Relaxed crystal structures

SrSc4Pd5 (P4/mmm), relaxed in r2SCAN:
{"group": "P4/mmm", "cell": {"a": 3.349, "c": 17.116}, "sites": [["Sr", "1a", 0, 0, 0], ["Sc", "2g", 0, 0, 0.2156], ["Sc", "2g", 0, 0, 0.4059], ["Pd", "1d", 0.5, 0.5, 0.5], ["Pd", "2h", 0.5, 0.5, 0.1345], ["Pd", "2h", 0.5, 0.5, 0.3155]]}

Sc4Co2Pd5Sn4 (P-42m), relaxed in r2SCAN:
{"group": "P-42m", "cell": {"a": 6.432, "c": 6.457}, "sites": [["Sc", "4n", 0.244, 0.244, 0.2436], ["Sn", "4n", 0.2479, 0.2479, 0.7443], ["Co", "2f", 0.5, 0, 0.5], ["Pd", "1d", 0.5, 0.5, 0], ["Pd", "1b", 0.5, 0.5, 0.5], ["Pd", "1c", 0, 0, 0.5], ["Pd", "2e", 0.5, 0, 0]]}

Sc3ZrCo3Pd4Sn4 (R3m), relaxed in r2SCAN:
{"group": "R3m", "cell": {"a": 9.074, "c": 11.138}, "sites": [["Zr", "3a", 0, 0, 0.247], ["Sc", "9b", 0.8368, 0.1632, 0.9197], ["Sn", "3a", 0, 0, 0.7495], ["Sn", "9b", 0.1673, 0.8327, 0.0849], ["Co", "9b", 0.1662, 0.8338, 0.3347], ["Pd", "9b", 0.8335, 0.1665, 0.1675], ["Pd", "3a", 0, 0, 0.5008]]}

Sc3Zr2Co4Pd6Al5 (I-4m2), relaxed in r2SCAN:
{"group": "I-4m2", "cell": {"a": 4.426, "c": 31.438}, "sites": [["Pd", "2a", 0, 0, 0], ["Pd", "2b", 0, 0, 0.5], ["Pd", "4e", 0, 0, 0.1009], ["Pd", "4e", 0, 0, 0.2994], ["Co", "4e", 0, 0, 0.2005], ["Co", "4e", 0, 0, 0.3997], ["Sc", "4f", 0, 0.5, 0.0511], ["Sc", "2c", 0, 0.5, 0.25], ["Zr", "4f", 0, 0.5, 0.6507], ["Al", "4f", 0, 0.5, 0.1508], ["Al", "4f", 0, 0.5, 0.5518], ["Al", "2d", 0, 0.5, 0.75]]}

MgV2Pd2 (I4/mmm), relaxed in PBEsol:
{"group": "I4/mmm", "cell": {"a": 2.905, "c": 17.235}, "sites": [["Mg", "2a", 0, 0, 0], ["V", "4e", 0, 0, 0.2071], ["Pd", "4e", 0, 0, 0.3886]]}

Mg3Fe4Pd6ZnAl6 (P4/mmm), relaxed in r2SCAN:
{"group": "P4/mmm", "cell": {"a": 3.073, "c": 29.697}, "sites": [["Zn", "1a", 0, 0, 0], ["Pd", "2h", 0.5, 0.5, 0.0515], ["Al", "2g", 0, 0, 0.0997], ["Fe", "2h", 0.5, 0.5, 0.1484], ["Al", "2g", 0, 0, 0.1903], ["Fe", "2h", 0.5, 0.5, 0.2321], ["Al", "2g", 0, 0, 0.2816], ["Pd", "2h", 0.5, 0.5, 0.3289], ["Mg", "2g", 0, 0, 0.3887], ["Pd", "2h", 0.5, 0.5, 0.4436], ["Mg", "1b", 0, 0, 0.5]]}

Mg3Fe4Pd6ZnAl6 (Pmmm), relaxed in r2SCAN:
{"group": "Pmmm", "cell": {"a": 2.982, "b": 3.161, "c": 29.699}, "sites": [["Mg", "1a", 0, 0, 0], ["Mg", "2q", 0, 0, 0.1113], ["Fe", "2t", 0.5, 0.5, 0.2679], ["Fe", "2t", 0.5, 0.5, 0.3516], ["Pd", "2t", 0.5, 0.5, 0.0564], ["Pd", "2t", 0.5, 0.5, 0.1711], ["Pd", "2t", 0.5, 0.5, 0.4485], ["Zn", "1c", 0, 0, 0.5], ["Al", "2q", 0, 0, 0.2184], ["Al", "2q", 0, 0, 0.3097], ["Al", "2q", 0, 0, 0.4003]]}

Mg4Co2Pd5Sb4 (P-42m), relaxed in r2SCAN:
{"group": "P-42m", "cell": {"a": 6.414, "c": 6.362}, "sites": [["Mg", "4n", 0.2453, 0.2453, 0.2429], ["Sb", "4n", 0.2466, 0.2466, 0.745], ["Co", "2f", 0.5, 0, 0.5], ["Pd", "1d", 0.5, 0.5, 0], ["Pd", "1b", 0.5, 0.5, 0.5], ["Pd", "1c", 0, 0, 0.5], ["Pd", "2e", 0.5, 0, 0]]}

Mg4Pd7Sb4 (P-43m), relaxed in r2SCAN:
{"group": "P-43m", "cell": {"a": 6.451}, "sites": [["Mg", "4e", 0.2536, 0.2536, 0.2536], ["Pd", "1a", 0, 0, 0], ["Pd", "3c", 0, 0.5, 0.5], ["Pd", "3d", 0.5, 0, 0], ["Sb", "4e", 0.7465, 0.7465, 0.7465]]}

Ti5Mn2Pd3 (R-3m), relaxed in r2SCAN:
{"group": "R-3m", "cell": {"a": 4.418, "c": 27.099}, "sites": [["Pd", "3a", 0, 0, 0], ["Pd", "6c", 0, 0, 0.1995], ["Mn", "6c", 0, 0, 0.4023], ["Ti", "6c", 0, 0, 0.0978], ["Ti", "6c", 0, 0, 0.2995], ["Ti", "3b", 0, 0, 0.5]]}

Sc5Co4Pd6Al4Sb (I-4), relaxed in r2SCAN:
{"group": "I-4", "cell": {"a": 9.927, "c": 6.286}, "sites": [["Sb", "2a", 0, 0, 0], ["Sc", "2b", 0, 0, 0.5], ["Pd", "2c", 0, 0.5, 0.25], ["Pd", "2d", 0, 0.5, 0.75], ["Al", "8g", 0.3989, 0.2023, 0.005], ["Sc", "8g", 0.4018, 0.202, 0.4959], ["Co", "8g", 0.2047, 0.105, 0.2576], ["Pd", "8g", 0.207, 0.1031, 0.7395]]}

Sc3ZrCo3Pd4Sn4 (R3m), relaxed in PBEsol:
{"group": "R3m", "cell": {"a": 8.964, "c": 11.01}, "sites": [["Zr", "3a", 0, 0, 0.247], ["Sc", "9b", 0.8355, 0.1645, 0.9174], ["Sn", "3a", 0, 0, 0.7474], ["Sn", "9b", 0.1672, 0.8328, 0.0835], ["Co", "9b", 0.1644, 0.8356, 0.3331], ["Pd", "9b", 0.8327, 0.1673, 0.1655], ["Pd", "3a", 0, 0, 0.4996]]}

Ti4Fe3Pd4Sn4 (P-43m), relaxed in r2SCAN:
{"group": "P-43m", "cell": {"a": 6.28}, "sites": [["Ti", "4e", 0.2513, 0.2513, 0.2513], ["Sn", "4e", 0.753, 0.753, 0.753], ["Fe", "3c", 0, 0.5, 0.5], ["Pd", "3d", 0.5, 0, 0], ["Pd", "1b", 0.5, 0.5, 0.5]]}
